Relaxed structures from a DFT study of one Mo atom on free-standing monolayer h-BN with a four-atom hole (one N and its three neighbours) whose 6 rim atoms each carry one H

They can include metastable forms and reference structures, such as a clean host or a free molecule. Learned potentials proposed many of the starting structures, and made any amorphous part.

A slab (B33H6MoN35, net moment 2 μB), relaxed in r2SCAN+rVV10:
75
Lattice="14.9964 0 0 -7.4982 12.9873 0 0 0 14" pbc="T T F"
H 1.283 1.408 5.2
H 13.723 1.305 5.593
N 1.271 2.348 5.561
N -1.252 2.288 5.819
B 0.008 2.979 5.821
B 2.527 2.941 5.956
N 3.755 2.184 6.133
B 12.511 2.91 6.228
N 0.015 4.38 6.158
N 2.522 4.366 6.193
B 1.271 5.087 6.237
N 5.024 0.015 6.312
B 3.772 0.74 6.291
B 6.271 0.736 6.334
N 6.265 2.181 6.343
B 5.011 2.902 6.273
B -1.237 5.079 6.319
N 7.519 0.014 6.394
B 7.518 2.9 6.432
N -2.483 4.349 6.359
N 5.017 4.346 6.355
B 3.77 5.073 6.351
N -1.233 6.512 6.434
N 1.267 6.517 6.387
B 0.016 7.234 6.431
N -1.226 10.836 6.432
H 7.969 11.3 6.351
B -2.471 11.557 6.408
B 0.019 11.558 6.436
B 8.768 0.733 6.468
N 8.772 2.177 6.47
N 11.29 2.164 6.479
B 10.029 2.892 6.483
N 7.516 4.342 6.49
N 10.019 4.338 6.497
B 6.266 5.065 6.491
B 8.766 5.063 6.543
B 11.266 5.064 6.489
N 3.765 6.508 6.483
B -2.482 7.227 6.511
B 2.516 7.23 6.477
N -2.478 8.666 6.514
N 0.016 8.673 6.471
B -3.727 9.384 6.545
B -1.232 9.393 6.472
B 1.263 9.393 6.513
N -6.169 10.804 6.514
N -3.706 10.821 6.476
N 1.262 10.835 6.509
B -4.949 11.538 6.485
N -4.923 12.963 6.461
N 10.01 0.011 6.586
N -3.731 6.504 6.561
N 6.264 6.504 6.625
N 8.762 6.507 6.632
B 5.011 7.224 6.62
B 10.016 7.224 6.63
N -4.978 8.664 6.649
N 2.509 8.667 6.561
B 2.505 11.554 6.624
H 1.721 0.465 6.673
B 11.257 0.73 6.72
B 7.511 7.233 6.707
B 3.75 9.381 6.713
B 8.764 9.386 6.683
N 4.999 8.657 6.769
N 7.505 8.678 6.847
N 3.734 10.82 6.783
B 6.234 9.368 7.013
B 4.941 11.526 7.123
N 4.915 12.96 7.115
H 13.244 0.476 7.395
N 6.118 10.753 7.391
H 6.919 11.214 7.79
Mo 0.297 2.154 8.8

A slab (B33H6MoN35, net moment 4 μB), relaxed in r2SCAN+rVV10:
75
Lattice="14.9964 0 0 -7.4982 12.9873 0 0 0 14" pbc="T T F"
H 1.266 1.363 5.2
H 13.706 1.261 5.591
N 1.255 2.303 5.562
N -1.268 2.243 5.818
B -0.009 2.933 5.822
B 2.51 2.895 5.958
N 3.739 2.139 6.134
B 12.494 2.864 6.229
N -0.002 4.334 6.162
N 2.505 4.32 6.196
B 1.254 5.042 6.241
B 3.755 0.694 6.292
B 6.254 0.691 6.336
N 6.248 2.135 6.344
B 4.995 2.857 6.274
B -1.254 5.033 6.322
N -2.491 12.956 6.314
B 7.501 2.854 6.433
N 5.001 4.301 6.357
N 12.497 4.304 6.361
B 3.753 5.027 6.354
N -1.25 6.466 6.439
N 1.251 6.471 6.392
B -0.001 7.188 6.436
N -1.243 10.79 6.436
H 7.952 11.254 6.35
B -2.488 11.511 6.411
B 0.003 11.513 6.44
N 0.005 12.956 6.396
B 8.751 0.688 6.469
N 8.755 2.132 6.47
N 11.273 2.119 6.478
B 10.012 2.846 6.483
N 7.5 4.296 6.491
N 10.002 4.293 6.498
B 6.249 5.019 6.493
B 8.75 5.017 6.544
B 11.249 5.018 6.491
N 3.749 6.462 6.487
B -2.499 7.181 6.515
B 2.499 7.185 6.482
N -2.495 8.621 6.518
N -0.001 8.627 6.477
B -3.743 9.338 6.547
B -1.249 9.348 6.477
B 1.247 9.347 6.518
N -6.185 10.758 6.514
N -3.723 10.775 6.478
N 1.246 10.789 6.513
B -4.966 11.492 6.485
N -4.939 12.917 6.46
N 6.247 6.459 6.627
N 8.746 6.461 6.634
N 11.249 6.458 6.564
B 4.995 7.178 6.623
B 9.999 7.178 6.632
N 2.492 8.621 6.566
B 2.488 11.508 6.626
N 2.495 12.952 6.587
H 1.704 0.419 6.672
B 11.241 0.685 6.721
B 7.494 7.187 6.709
N 10.002 8.619 6.651
B 3.733 9.336 6.716
B 8.747 9.34 6.684
N 4.983 8.611 6.772
N 7.489 8.633 6.848
N 3.717 10.774 6.785
B 6.218 9.323 7.015
B 4.925 11.481 7.124
N 4.899 12.915 7.115
H 13.229 0.431 7.394
N 6.103 10.708 7.392
H 6.904 11.17 7.789
Mo 0.298 2.121 8.8

A slab (B33H6MoN35, net moment 2 μB), relaxed in r2SCAN+rVV10:
75
Lattice="14.9964 0 0 -7.4982 12.9873 0 0 0 14" pbc="T T F"
H 13.532 1.72 5.213
H 1.353 1.459 5.764
N -1.353 2.364 5.986
N 1.218 2.218 6.422
B -0.07 2.951 6.512
B 12.468 2.927 6.644
B 2.491 2.88 6.785
N -0.007 4.38 6.787
N 3.738 2.147 6.902
N -2.498 4.338 6.947
B -1.244 5.073 6.934
B 1.244 5.054 6.939
B 3.778 0.695 7.001
B 6.274 0.71 6.993
N 11.279 2.148 6.972
N 6.256 2.155 7.02
B 4.995 2.871 7.003
N 2.495 4.313 6.957
N -2.461 12.969 6.981
N 0.032 12.979 7.022
B 8.771 0.717 7.066
N 8.764 2.158 7.07
B 7.505 2.879 7.082
B 10.012 2.88 7.05
N 5 4.314 7.09
N 10.007 4.32 7.111
B 3.746 5.032 7.09
B 11.258 5.046 7.125
N -1.238 6.5 7.093
N 1.263 6.492 7.079
B 0.016 7.213 7.106
N 0.025 8.654 7.142
B -1.224 9.368 7.143
N -3.688 10.782 7.135
N -1.211 10.81 7.089
N 1.28 10.819 7.147
H 8 11.317 7.088
B -2.459 11.525 7.068
B 0.031 11.536 7.077
N -4.898 12.908 7.137
N 10.029 0.001 7.178
N 7.504 4.319 7.16
B 6.251 5.038 7.195
B 8.754 5.043 7.199
N -3.735 6.482 7.238
N 3.756 6.475 7.192
B -2.483 7.206 7.187
B 2.511 7.204 7.17
N -2.471 8.642 7.197
N 2.517 8.649 7.225
B -3.72 9.352 7.222
B 1.273 9.373 7.17
N -6.156 10.771 7.191
B -4.93 11.493 7.155
B 2.52 11.54 7.241
B 11.26 0.739 7.3
N 6.255 6.478 7.33
N 8.754 6.484 7.315
B 5.002 7.194 7.322
B 10.012 7.201 7.314
N -4.977 8.638 7.335
H 1.746 0.386 7.433
B 7.503 7.21 7.403
B 3.759 9.364 7.365
B 8.764 9.363 7.372
N 3.758 10.818 7.398
N 4.999 8.635 7.457
N 7.502 8.656 7.546
Mo -0.463 1.119 7.661
B 6.233 9.347 7.709
N 12.459 0.02 7.838
B 4.955 11.513 7.789
N 6.109 10.739 8.086
H 6.906 11.243 8.458
H 12.703 0.353 8.787

A slab (B33H6MoN35), relaxed in r2SCAN+rVV10:
75
Lattice="14.9964 0 0 -7.4982 12.9873 0 0 0 14" pbc="T T F"
H 2.054 0.168 5.722
H 1.16 1.715 5.724
H 13.68 1.315 6.612
N 1.198 2.264 6.591
H 7.968 11.208 6.603
N -4.95 12.913 6.588
N -6.176 10.728 6.843
N 3.741 2.173 6.862
N -1.306 2.293 6.851
B -0.052 2.959 6.929
B -4.973 11.482 6.924
B 3.761 0.708 7.01
B 2.482 2.923 7.011
B 4.986 2.892 7.118
N 6.234 2.168 7.245
N 4.983 4.334 7.245
N 2.486 4.366 7.2
N -2.485 12.977 7.199
B 6.244 0.72 7.284
B 12.463 2.909 7.271
N -0.016 4.351 7.285
B 1.242 5.072 7.311
B 3.734 5.067 7.284
B 8.739 9.358 7.264
N -3.75 10.817 7.282
B -2.497 11.546 7.309
N 7.49 0.002 7.417
B 7.482 2.888 7.366
N 7.482 4.333 7.388
N 12.478 4.343 7.434
B -1.268 5.063 7.423
B 6.231 5.055 7.365
N 3.736 6.505 7.416
N 9.989 8.654 7.429
B -3.759 9.378 7.42
B 8.735 0.724 7.486
N 8.733 2.168 7.46
N 11.245 2.161 7.5
B 9.987 2.885 7.485
N 9.982 4.331 7.477
B 8.73 5.053 7.452
B 11.229 5.057 7.509
N -1.265 6.5 7.526
N 1.234 6.505 7.452
N 6.233 6.499 7.457
N 8.73 6.499 7.474
B -2.515 7.219 7.548
B -0.015 7.221 7.517
B 2.485 7.222 7.48
B 4.983 7.223 7.484
B 7.481 7.226 7.481
B 9.983 7.216 7.507
N -2.513 8.661 7.524
N 7.482 8.677 7.494
B -1.263 9.383 7.516
N -1.259 10.823 7.451
B -0.013 11.548 7.48
N 9.978 0.003 7.609
N 11.231 6.498 7.556
N -0.016 8.662 7.553
N 2.48 8.66 7.569
N 4.981 8.659 7.606
B 1.233 9.383 7.568
B 3.728 9.378 7.64
N 1.23 10.825 7.57
B 2.476 11.546 7.641
B 11.227 0.724 7.715
B 6.23 9.381 7.71
N 3.713 10.815 7.726
N 6.162 10.776 8.033
B 4.945 11.526 7.956
N 4.904 12.955 8.038
Mo 1.905 1.111 8.247
H 13.254 0.453 8.278
H 7.009 11.271 8.272

A slab (B33H6MoN35, net moment 2 μB), relaxed in r2SCAN+rVV10:
75
Lattice="14.9964 0 0 -7.4982 12.9873 0 0 0 14" pbc="T T F"
H 1.376 1.693 5.265
N 1.309 2.33 6.049
H 13.587 1.374 6.105
B 0.06 2.934 6.641
B 2.526 2.928 6.606
N -1.233 2.185 6.689
N 0.009 4.379 6.836
N 3.741 2.164 6.887
N 2.51 4.347 6.87
B 1.252 5.08 6.895
B 5.005 2.895 7.003
B -1.234 5.057 7.034
B 3.753 5.059 7.049
N 1.252 6.511 7.033
N 4.994 0.016 7.15
N 7.496 0.005 7.123
B 6.254 0.731 7.093
N 6.254 2.173 7.086
B 12.518 2.871 7.081
N 5.007 4.335 7.064
N -1.251 6.5 7.123
B -0.003 7.222 7.096
B 2.498 7.219 7.143
N -0.01 8.664 7.143
B 8.75 0.72 7.209
B 3.761 0.757 7.211
N 8.76 2.164 7.226
B 7.511 2.891 7.178
N -2.48 4.315 7.151
N 7.507 4.332 7.236
B 6.256 5.056 7.222
N 3.75 6.495 7.173
B -2.497 7.213 7.236
N 2.487 8.654 7.232
B -1.256 9.383 7.189
B 1.24 9.379 7.187
N -1.255 10.83 7.178
N 1.235 10.821 7.199
B -0.004 11.548 7.155
B -2.492 11.554 7.241
N 11.283 2.141 7.298
B 10.023 2.874 7.268
N 10.013 4.321 7.279
B 11.266 5.04 7.266
B 8.759 5.051 7.311
N -3.742 6.486 7.314
B 4.993 7.212 7.344
N -2.504 8.659 7.251
B 2.477 11.535 7.347
N 2.485 12.98 7.335
N 6.25 6.494 7.37
N 8.75 6.495 7.412
B 10.005 7.209 7.408
B -3.749 9.377 7.355
B 3.724 9.362 7.427
N -3.73 10.829 7.363
B 11.232 0.7 7.539
B 7.495 7.223 7.494
N 4.977 8.641 7.51
N -4.996 8.655 7.463
N 3.696 10.795 7.523
H 7.986 11.364 7.54
B -4.96 11.542 7.533
B 8.747 9.377 7.582
N -6.165 10.813 7.558
N 2.538 0.043 7.7
N 7.485 8.667 7.688
Mo 0.519 1.14 7.802
B 6.199 9.351 7.836
B 4.881 11.491 7.95
N 4.847 12.918 7.989
H 13.196 0.401 8.308
N 6.047 10.713 8.264
H 2.429 0.232 8.713
H 6.793 11.206 8.735

A slab (B33H6MoN35), relaxed in r2SCAN+rVV10:
75
Lattice="14.9964 0 0 -7.4982 12.9873 0 0 0 14" pbc="T T F"
H 1.267 1.388 4.584
H 13.721 1.282 4.987
N 1.262 2.318 4.966
N -1.254 2.264 5.21
B 0.001 2.956 5.215
B 2.517 2.916 5.338
N 3.75 2.159 5.508
N 0.009 4.358 5.54
B 5.007 2.879 5.638
B 12.508 2.886 5.604
N 2.516 4.342 5.566
B 1.264 5.064 5.614
H 7.967 11.222 5.629
B 3.771 0.722 5.682
B 6.268 0.714 5.719
N 6.26 2.157 5.711
N -2.487 4.327 5.732
N 5.012 4.322 5.71
B -1.241 5.055 5.698
B 3.764 5.05 5.711
N -2.48 12.979 5.714
B 8.765 0.71 5.839
N 11.284 2.142 5.844
N 8.767 2.154 5.834
B 7.514 2.875 5.794
B 10.026 2.867 5.846
N 7.512 4.318 5.844
B 6.261 5.04 5.84
N -1.239 6.491 5.816
N 1.262 6.495 5.76
N 3.761 6.487 5.835
B 0.011 7.211 5.812
B 2.511 7.209 5.84
N -1.232 10.814 5.835
B -2.474 11.537 5.821
B 0.017 11.536 5.826
N 0.016 12.978 5.777
N 10.014 4.314 5.86
B 8.762 5.035 5.902
B 11.263 5.038 5.859
N -3.735 6.48 5.939
B -2.486 7.203 5.899
N -2.485 8.645 5.916
N 2.505 8.646 5.923
N 0.01 8.651 5.858
B -1.236 9.371 5.871
B 1.26 9.371 5.89
N -3.715 10.802 5.906
N 1.259 10.812 5.889
B -4.947 11.526 5.921
N -4.928 12.943 5.865
H 1.715 0.455 6.049
N 6.259 6.48 5.966
N 8.758 6.48 5.995
B 5.007 7.204 5.961
B 10.012 7.193 6.009
N -4.983 8.638 6.048
B -3.73 9.36 5.958
N -6.191 10.793 6.007
B 2.507 11.531 5.991
N 2.508 12.975 5.95
B 11.255 0.706 6.079
B 7.504 7.202 6.058
N 4.998 8.638 6.098
B 8.759 9.341 6.09
B 3.748 9.363 6.06
N 3.737 10.799 6.136
N 7.5 8.648 6.198
B 6.225 9.366 6.345
B 4.961 11.499 6.466
N 4.914 12.937 6.457
H 13.238 0.454 6.745
N 6.162 10.751 6.723
Mo 7.576 11.425 8.016
H 6.711 12.01 9.416

A slab (B33H6MoN35, net moment 2 μB), relaxed in r2SCAN+rVV10:
75
Lattice="14.9964 0 0 -7.4982 12.9873 0 0 0 14" pbc="T T F"
H 13.535 1.962 5.148
H 1.241 1.365 5.675
N 1.269 2.315 6.025
N 13.709 2.224 6.131
B 0.019 2.954 6.246
Mo 13.595 0.004 6.394
B 2.536 2.912 6.402
N 3.768 2.166 6.585
N 0.017 4.34 6.617
N 2.531 4.341 6.624
B 5.027 2.884 6.72
B 12.485 2.903 6.7
B 1.279 5.056 6.678
N 5.044 -0.001 6.777
B 3.789 0.724 6.777
B 6.294 0.719 6.774
N 6.283 2.166 6.794
N -2.478 4.335 6.832
N 5.031 4.331 6.8
B -1.231 5.057 6.77
B 3.781 5.053 6.783
N 1.275 6.489 6.806
N -1.212 10.816 6.846
B 0.032 11.542 6.828
N 0.044 12.984 6.801
B 8.807 0.708 6.879
B 7.539 2.88 6.907
N -1.225 6.489 6.873
N 3.776 6.491 6.912
B 0.025 7.211 6.851
B 2.524 7.208 6.887
N 0.025 8.649 6.875
B -1.222 9.375 6.896
B 1.27 9.372 6.907
N 1.269 10.811 6.894
H 8.024 11.349 6.914
B -2.453 11.542 6.872
N 2.543 12.966 6.941
N 8.793 2.159 6.954
N 11.32 2.158 7.042
B 10.048 2.872 7.029
N 7.529 4.328 6.981
N 10.03 4.325 7.038
B 6.279 5.05 6.953
B 11.27 5.053 6.999
B -2.473 7.211 6.974
N -2.467 8.649 6.974
N 2.518 8.646 6.958
B -3.713 9.371 7.045
N -3.683 10.808 6.993
B -4.92 11.531 7.044
B 2.499 11.54 7.043
N -4.895 12.954 7.006
H 1.725 0.44 7.148
B 8.775 5.051 7.055
N -3.722 6.493 7.057
N 6.273 6.495 7.083
N 8.768 6.5 7.135
B 5.019 7.21 7.067
B 10.024 7.217 7.134
N -6.143 10.806 7.122
B 11.346 0.663 7.16
B 7.516 7.229 7.184
N 5.004 8.648 7.236
N -4.968 8.656 7.164
B 3.747 9.363 7.167
B 8.777 9.388 7.214
N 7.505 8.683 7.325
N 3.71 10.793 7.326
B 6.231 9.366 7.471
N 6.101 10.774 7.89
B 4.827 11.478 7.905
N 4.696 12.901 8.194
H 6.885 11.16 8.398
H 12.801 0.386 8.852

A slab (B33H6MoN35, net moment 4 μB), relaxed in r2SCAN+rVV10:
75
Lattice="14.9964 0 0 -7.4982 12.9873 0 0 0 14" pbc="T T F"
Mo 5.805 11.669 5.203
H 1.261 1.413 6.213
H 13.72 1.307 6.599
N 1.259 2.338 6.611
N -1.256 2.278 6.881
B 0 2.972 6.876
B 2.515 2.93 6.991
N 3.748 2.175 7.159
N 0.007 4.37 7.216
N 2.513 4.356 7.234
B 3.764 0.732 7.322
B 5.002 2.893 7.298
B 12.507 2.9 7.276
B 1.261 5.076 7.288
H 7.969 11.29 7.328
N 5.016 0.005 7.356
N 7.511 0.005 7.44
B 6.262 0.728 7.373
N 6.257 2.172 7.372
N -2.49 4.34 7.412
N 5.009 4.337 7.38
B -1.243 5.068 7.375
B 3.76 5.062 7.384
N 1.259 6.507 7.439
B 8.759 0.725 7.51
N 8.763 2.168 7.503
N 11.281 2.154 7.518
B 7.509 2.89 7.46
B 10.021 2.882 7.516
N 7.508 4.333 7.513
N 10.011 4.329 7.53
B 6.258 5.055 7.513
B 11.259 5.054 7.532
N -1.241 6.503 7.49
N 3.757 6.498 7.52
B 0.008 7.223 7.487
B 2.507 7.22 7.524
N 0.008 8.664 7.529
B -1.24 9.384 7.529
N -6.176 10.795 7.542
N -3.714 10.813 7.528
N -1.234 10.827 7.488
B -4.956 11.531 7.519
B -2.479 11.549 7.459
B 0.011 11.55 7.489
N -4.93 12.954 7.491
N 10.001 0.002 7.638
B 8.758 5.053 7.57
N -3.738 6.495 7.606
N 6.255 6.495 7.649
B -2.489 7.218 7.564
N -2.486 8.658 7.569
N 2.501 8.658 7.613
B -3.734 9.375 7.595
B 1.254 9.383 7.569
N 1.254 10.826 7.565
H 1.709 0.463 7.653
N 8.754 6.498 7.66
B 5.003 7.213 7.652
B 7.503 7.223 7.73
B 10.009 7.215 7.668
N -4.986 8.656 7.692
B 8.756 9.377 7.712
B 2.494 11.546 7.679
B 11.247 0.724 7.767
N 4.991 8.647 7.809
B 3.741 9.369 7.763
N 3.725 10.811 7.839
N 7.497 8.67 7.869
B 6.227 9.355 8.045
B 4.935 11.518 8.176
N 4.905 12.954 8.175
H 13.242 0.477 8.401
N 6.113 10.739 8.438
H 6.933 11.2 8.797

A slab (B33H6N35), relaxed in r2SCAN+rVV10:
74
Lattice="14.9964 0 0 -7.4982 12.9873 0 0 0 14" pbc="T T F"
H 1.291 1.4 5.717
H 13.736 1.289 6.114
N 1.281 2.323 6.117
N -1.236 2.262 6.372
B 0.021 2.955 6.379
B 2.537 2.914 6.504
N 3.768 2.156 6.671
N 0.028 4.352 6.725
B 3.785 0.711 6.825
B 5.024 2.873 6.815
B 12.526 2.882 6.775
N 2.534 4.337 6.754
B 1.282 5.057 6.807
H 7.983 11.261 6.822
B 6.284 0.708 6.886
N 6.278 2.152 6.888
N -2.47 4.321 6.915
N 5.03 4.317 6.902
B -1.222 5.049 6.885
B 3.781 5.043 6.908
N -2.461 12.973 6.862
B 8.78 0.705 7.023
N 8.784 2.148 7.015
N 11.302 2.136 7.017
B 7.53 2.871 6.976
B 10.042 2.863 7.024
N 7.529 4.313 7.031
N 10.032 4.309 7.04
B 6.278 5.035 7.035
B 11.28 5.035 7.04
N -1.22 6.483 7.007
N 1.28 6.487 6.964
N 3.778 6.479 7.046
B 0.029 7.204 7.01
B -1.219 9.365 7.046
N -6.156 10.771 7.012
N -3.694 10.792 7.021
N -1.213 10.807 7.003
B -4.937 11.508 7.003
B -2.458 11.529 6.964
B 0.032 11.53 7.007
N -4.911 12.933 6.98
N 0.034 12.973 6.956
B 8.779 5.033 7.084
N -3.718 6.475 7.116
B -2.469 7.198 7.077
B 2.528 7.201 7.051
N -2.465 8.638 7.08
N 0.028 8.644 7.053
N 2.521 8.638 7.138
B -3.713 9.355 7.095
B 1.276 9.364 7.092
N 1.275 10.806 7.085
N 2.525 12.97 7.143
H 1.73 0.441 7.151
N 6.276 6.475 7.169
N 8.775 6.477 7.171
B 5.024 7.194 7.173
B 7.524 7.203 7.242
B 10.029 7.195 7.175
N -4.965 8.635 7.189
B 8.777 9.355 7.201
B 2.517 11.526 7.189
B 11.271 0.704 7.262
N 5.013 8.628 7.321
B 3.763 9.353 7.276
N 3.748 10.792 7.343
N 7.519 8.65 7.37
B 6.25 9.34 7.542
N 4.933 12.934 7.649
B 4.96 11.5 7.66
H 13.266 0.457 7.889
N 6.141 10.728 7.911
H 6.955 11.187 8.283
